Relaxed surfaces of S3Zr12Si8Se (Pmm2)

Miller indices refer to the conventional cell with roughly a = 3.7 Å, b = 3.8 Å, c = 30.9 Å. A slab's termination, or an adsorbate's site, needn't be the most stable one. Unless it was free, the lattice is the bulk crystal's, which may come from another functional.

A (001) slab (3 S, 1 Se, 8 Si and 12 Zr atoms), relaxed in RPBE with the first 12 atoms held:
24
Lattice="3.7434 0 0 0 3.7782 0 0 0 43.7909" pbc="T T F"
S 1.872 0 6.204
Zr 0 1.889 6.856
Zr 1.872 0 8.889
Si 0 1.889 9.55
Si 0 0 11.108
Zr 1.872 1.889 11.793
Zr 0 0 13.885
Si 1.872 1.889 14.57
Si 1.872 0 16.141
Zr 0 1.889 16.779
Zr 1.872 0 18.893
S 0 1.889 19.384
S 1.872 0 21.697
Zr 0 1.889 22.194
Zr 1.872 0 24.305
Si 0 1.889 24.944
Si 0 0 26.515
Zr 1.872 1.889 27.201
Zr 0 0 29.293
Si 1.872 1.889 29.971
Si 1.872 0 31.517
Zr 0 1.889 32.213
Zr 1.872 0 34.213
Se 0 1.889 35.117

A (001) slab with O added as an adsorbate (1 O, 12 S, 4 Se, 32 Si and 48 Zr atoms), relaxed in RPBE with the first 48 atoms held:
97
Lattice="0 7.5563 0 -7.4867 -3.7782 0 0 0 43.7909" pbc="T T F"
Se -3.743 -1.889 6.175
Se -3.743 1.889 6.175
Se 0 1.889 6.175
Se 0 5.667 6.175
Zr -5.615 0 7.079
Zr -1.872 0 7.079
Zr -5.615 3.778 7.079
Zr -1.872 3.778 7.079
Zr -3.743 -1.889 9.079
Zr -3.743 1.889 9.079
Zr 0 1.889 9.079
Zr 0 5.667 9.079
Si -5.615 0 9.774
Si -1.872 0 9.774
Si -5.615 3.778 9.774
Si -1.872 3.778 9.774
Si -5.615 -1.889 11.318
Si -5.615 1.889 11.318
Si -1.872 1.889 11.318
Si -1.872 5.667 11.318
Zr -3.743 0 12.001
Zr 0 0 12.001
Zr -3.743 3.778 12.001
Zr 0 3.778 12.001
Zr -5.615 -1.889 14.092
Zr -5.615 1.889 14.092
Zr -1.872 1.889 14.092
Zr -1.872 5.667 14.092
Si -3.743 0 14.782
Si 0 0 14.782
Si -3.743 3.778 14.782
Si 0 3.778 14.782
Si -3.743 -1.889 16.354
Si -3.743 1.889 16.354
Si 0 1.889 16.354
Si 0 5.667 16.354
Zr -5.615 0 16.986
Zr -1.872 0 16.986
Zr -5.615 3.778 16.986
Zr -1.872 3.778 16.986
Zr -3.743 -1.889 19.103
Zr -3.743 1.889 19.103
Zr 0 1.889 19.103
Zr 0 5.667 19.103
S -5.615 0 19.59
S -1.872 0 19.59
S -5.615 3.778 19.59
S -1.872 3.778 19.59
S -3.743 -1.889 21.898
S -7.484 1.889 21.9
S -3.743 1.889 21.902
S -0.003 1.889 21.9
Zr -5.613 -0.004 22.399
Zr -1.873 -0.004 22.399
Zr -5.613 3.783 22.399
Zr -1.873 3.783 22.399
Zr -7.485 -1.889 24.509
Zr -3.743 -1.889 24.509
Zr -3.743 1.889 24.509
Zr -0.002 5.667 24.509
Si -5.615 0 25.152
Si -1.872 0 25.152
Si -5.615 3.779 25.152
Si -1.872 3.779 25.152
Si -5.616 -1.889 26.725
Si -5.615 1.889 26.722
Si -1.871 1.889 26.722
Si -1.871 5.667 26.725
Zr -3.743 -0.001 27.407
Zr 0 0 27.413
Zr -3.743 3.779 27.407
Zr 0 3.778 27.413
Zr -5.608 -1.889 29.503
Zr -5.611 1.889 29.493
Zr -1.876 1.889 29.493
Zr -1.879 5.667 29.503
Si -3.743 0.008 30.186
Si 0 0 30.19
Si -3.743 3.77 30.186
Si 0 3.778 30.19
Si -3.743 -1.889 31.763
Si -7.478 1.889 31.76
Si -3.743 1.889 31.781
Si -0.009 1.889 31.76
Zr -5.625 -0.012 32.405
Zr -1.861 -0.012 32.405
Zr -5.625 3.79 32.405
Zr -1.861 3.79 32.405
Zr -3.743 -1.889 34.452
Zr -7.439 1.889 34.455
Zr -0.047 1.889 34.455
S -5.672 -0.07 35.065
S -1.815 -0.07 35.065
S -5.672 3.849 35.065
S -1.815 3.849 35.065
Zr -3.743 1.889 35.175
O -3.743 1.889 36.938

A (001) slab with O added as an adsorbate (1 O, 12 S, 4 Se, 32 Si and 48 Zr atoms), relaxed in RPBE with the first 48 atoms held:
97
Lattice="0 7.5563 0 -7.4867 -3.7782 0 0 0 43.7909" pbc="T T F"
S -5.615 0 6.204
S -1.872 0 6.204
S -5.615 3.778 6.204
S -1.872 3.778 6.204
Zr -3.743 -1.889 6.856
Zr -3.743 1.889 6.856
Zr 0 1.889 6.856
Zr 0 5.667 6.856
Zr -5.615 0 8.889
Zr -1.872 0 8.889
Zr -5.615 3.778 8.889
Zr -1.872 3.778 8.889
Si -3.743 -1.889 9.55
Si -3.743 1.889 9.55
Si 0 1.889 9.55
Si 0 5.667 9.55
Si -3.743 0 11.108
Si 0 0 11.108
Si -3.743 3.778 11.108
Si 0 3.778 11.108
Zr -5.615 -1.889 11.793
Zr -5.615 1.889 11.793
Zr -1.872 1.889 11.793
Zr -1.872 5.667 11.793
Zr -3.743 0 13.885
Zr 0 0 13.885
Zr -3.743 3.778 13.885
Zr 0 3.778 13.885
Si -5.615 -1.889 14.57
Si -5.615 1.889 14.57
Si -1.872 1.889 14.57
Si -1.872 5.667 14.57
Si -5.615 0 16.141
Si -1.872 0 16.141
Si -5.615 3.778 16.141
Si -1.872 3.778 16.141
Zr -3.743 -1.889 16.779
Zr -3.743 1.889 16.779
Zr 0 1.889 16.779
Zr 0 5.667 16.779
Zr -5.615 0 18.893
Zr -1.872 0 18.893
Zr -5.615 3.778 18.893
Zr -1.872 3.778 18.893
S -3.743 -1.889 19.384
S -3.743 1.889 19.384
S 0 1.889 19.384
S 0 5.667 19.384
S -5.615 0 21.687
S -1.865 0 21.691
S -5.615 3.778 21.695
S -1.879 3.778 21.691
Zr -7.485 -1.88 22.191
Zr -3.745 -1.88 22.191
Zr -7.485 1.88 22.191
Zr -3.745 1.88 22.191
Zr -5.615 0 24.298
Zr -1.873 0 24.3
Zr -5.615 3.778 24.301
Zr -1.87 3.778 24.3
Si -3.744 -1.889 24.943
Si -3.744 1.889 24.943
Si 0 1.89 24.943
Si 0 5.667 24.943
Si -3.743 0 26.514
Si 0 0 26.513
Si -3.743 3.778 26.513
Si 0 3.778 26.514
Zr -5.615 -1.888 27.2
Zr -5.615 1.888 27.2
Zr -1.872 1.889 27.203
Zr -1.872 5.667 27.203
Zr -7.477 0 29.293
Zr -3.753 0 29.293
Zr -7.483 3.778 29.284
Zr -3.747 3.778 29.284
Si -5.615 -1.904 29.982
Si -5.615 1.904 29.982
Si -1.872 1.889 29.976
Si -1.872 5.667 29.976
Si -5.615 0 31.534
Si -1.867 0 31.527
Si -1.876 3.778 31.527
Si -5.615 3.778 31.592
Zr -3.735 -1.881 32.207
Zr -3.735 1.881 32.207
Zr -0.008 1.897 32.207
Zr -0.008 5.659 32.207
Zr -5.615 0 34.219
Zr -1.809 0 34.214
Zr -1.935 3.778 34.214
Zr -5.615 3.778 34.913
Se -3.667 -1.79 35.073
Se -3.667 1.79 35.073
Se -0.076 1.988 35.073
Se -0.076 5.568 35.073
O -5.615 3.778 36.685

A (001) slab (12 S, 4 Se, 32 Si and 48 Zr atoms), relaxed in RPBE with the first 48 atoms held:
96
Lattice="0 7.5563 0 -7.4867 -3.7782 0 0 0 43.7909" pbc="T T F"
Se -3.743 -1.889 6.175
Se -3.743 1.889 6.175
Se 0 1.889 6.175
Se 0 5.667 6.175
Zr -5.615 0 7.079
Zr -1.872 0 7.079
Zr -5.615 3.778 7.079
Zr -1.872 3.778 7.079
Zr -3.743 -1.889 9.079
Zr -3.743 1.889 9.079
Zr 0 1.889 9.079
Zr 0 5.667 9.079
Si -5.615 0 9.774
Si -1.872 0 9.774
Si -5.615 3.778 9.774
Si -1.872 3.778 9.774
Si -5.615 -1.889 11.318
Si -5.615 1.889 11.318
Si -1.872 1.889 11.318
Si -1.872 5.667 11.318
Zr -3.743 0 12.001
Zr 0 0 12.001
Zr -3.743 3.778 12.001
Zr 0 3.778 12.001
Zr -5.615 -1.889 14.092
Zr -5.615 1.889 14.092
Zr -1.872 1.889 14.092
Zr -1.872 5.667 14.092
Si -3.743 0 14.782
Si 0 0 14.782
Si -3.743 3.778 14.782
Si 0 3.778 14.782
Si -3.743 -1.889 16.354
Si -3.743 1.889 16.354
Si 0 1.889 16.354
Si 0 5.667 16.354
Zr -5.615 0 16.986
Zr -1.872 0 16.986
Zr -5.615 3.778 16.986
Zr -1.872 3.778 16.986
Zr -3.743 -1.889 19.103
Zr -3.743 1.889 19.103
Zr 0 1.889 19.103
Zr 0 5.667 19.103
S -5.615 0 19.59
S -1.872 0 19.59
S -5.615 3.778 19.59
S -1.872 3.778 19.59
S -3.743 -1.889 21.906
S -7.485 1.889 21.907
S -3.743 1.889 21.908
S -0.002 1.889 21.907
Zr -5.613 -0.003 22.404
Zr -1.874 -0.003 22.404
Zr -5.613 3.781 22.404
Zr -1.874 3.781 22.404
Zr -3.743 -1.889 24.517
Zr -3.743 1.889 24.517
Zr 0 1.889 24.517
Zr 0 5.667 24.517
Si -5.615 0 25.159
Si -1.872 0 25.159
Si -5.615 3.778 25.159
Si -1.872 3.778 25.159
Si -5.615 -1.889 26.728
Si -5.616 1.889 26.728
Si -1.871 1.889 26.728
Si -1.872 5.667 26.728
Zr -3.743 0.001 27.419
Zr 0 0 27.419
Zr -3.743 3.777 27.419
Zr 0 3.778 27.419
Zr -5.615 -1.889 29.511
Zr -5.615 1.889 29.511
Zr -1.872 1.889 29.511
Zr -1.872 5.667 29.511
Si -3.743 0 30.194
Si 0 0 30.195
Si -3.743 3.778 30.194
Si 0 3.778 30.195
Si -3.743 -1.889 31.749
Si -3.743 1.889 31.748
Si 0 1.889 31.749
Si 0 5.667 31.749
Zr -5.615 0 32.419
Zr -1.871 0 32.419
Zr -5.615 3.779 32.419
Zr -1.871 3.779 32.419
Zr -3.743 -1.889 34.447
Zr -3.743 1.889 34.447
Zr 0 1.889 34.446
Zr 0 5.667 34.446
S -5.615 0 35.111
S -1.872 0 35.111
S -5.615 3.778 35.111
S -1.872 3.778 35.111
